Relaxed surfaces of K3In4Bi4 (I4/mmm)

Miller indices refer to the conventional cell with roughly a = 5.1 Å, c = 29.7 Å. A slab's termination, or an adsorbate's site, needn't be the most stable one. Unless it was free, the lattice is the bulk crystal's, which may come from another functional.

A (001) slab (4 Bi, 4 In and 3 K atoms), relaxed in LDA:
11
Lattice="5.0928 0 0 0 5.0928 0 0 0 27.5126" pbc="T T F"
K 0 0 7.818
Bi 2.546 2.546 8.653
In 2.546 0 10.367
In 0 2.546 10.367
Bi 0 0 12.01
K 2.546 2.546 13.756
Bi 0 0 15.502
In 2.546 0 17.145
In 0 2.546 17.145
Bi 2.546 2.546 18.86
K 0 0 19.695
